Relaxed point defects in RbTa2Hf4N9 (Cmmm)

Each is one defect in a periodic cell, named by the atoms that it adds and removes. Nearby atoms may have rearranged, and its site needn't be the most stable one. Unless it was free, the lattice is the bulk crystal's, which may come from another functional.

One interstitial He atom (HeHf16N36Rb4Ta8), relaxed in r2SCAN with the lattice free:
65
Lattice="-8.6772 0.0459 -0.0012 -4.3398 0.0199 -8.7267 -15.1268 -11.3265 -13.0954" pbc="T T T"
Rb -19.441 -11.299 -21.747
Ta -21.525 -9.405 -19.522
Ta -17.242 -9.433 -19.512
N -21.655 -9.011 -17.602
N -17.347 -9.036 -17.599
Rb -23.781 -11.129 -17.365
N -19.533 -9.02 -15.295
N -15.236 -9.048 -15.298
Hf -15.135 -7.066 -15.297
Hf -19.472 -7.015 -15.297
N -17.307 -6.864 -15.302
N -12.967 -6.908 -15.304
Ta -21.527 -9.402 -15.103
Ta -17.239 -9.428 -15.088
N -21.663 -8.995 -13.205
N -17.333 -9.025 -13.183
Hf -12.966 -6.973 -13.113
Hf -17.306 -6.948 -13.108
N -19.476 -6.624 -13.123
N -15.135 -6.646 -13.125
N -17.296 -4.622 -13.127
N -12.956 -4.614 -13.125
Hf -15.132 -4.28 -13.12
Hf -10.782 -4.297 -13.117
N -19.569 -9.027 -10.963
N -15.191 -9.036 -10.969
Hf -19.475 -7.047 -10.943
Hf -15.13 -7.038 -10.942
N -17.304 -6.86 -10.944
N -12.966 -6.87 -10.944
N -15.126 -4.392 -10.941
N -10.785 -4.4 -10.937
Hf -17.3 -4.207 -10.935
Hf -12.955 -4.234 -10.925
N -8.547 -2.263 -10.914
N -12.867 -2.245 -10.864
Ta -10.871 -1.86 -10.698
Ta -15.227 -1.835 -10.725
Hf -17.305 -6.987 -8.753
Hf -12.966 -7.01 -8.751
N -15.135 -6.651 -8.766
N -10.797 -6.678 -8.763
N -12.955 -4.651 -8.76
N -8.617 -4.67 -8.765
N -10.756 -2.263 -8.802
N -6.422 -2.289 -8.829
Hf -15.128 -4.319 -8.749
Hf -10.785 -4.346 -8.742
Rb -8.655 0.034 -8.605
N -15.124 -4.443 -6.585
N -10.788 -4.432 -6.582
Hf -12.962 -4.252 -6.581
Hf -8.616 -4.241 -6.584
N -12.905 -2.251 -6.643
N -8.504 -2.265 -6.647
N -10.851 0.043 -6.495
N -6.459 0.03 -6.5
Ta -10.924 -1.855 -6.441
Ta -6.504 -1.871 -6.45
N -10.845 -2.261 -4.529
N -6.353 -2.284 -4.546
He -8.609 -2.164 -4.381
Rb -4.317 -0.002 -4.255
N -6.471 0.024 -2.073
N -2.155 -0.002 -2.074
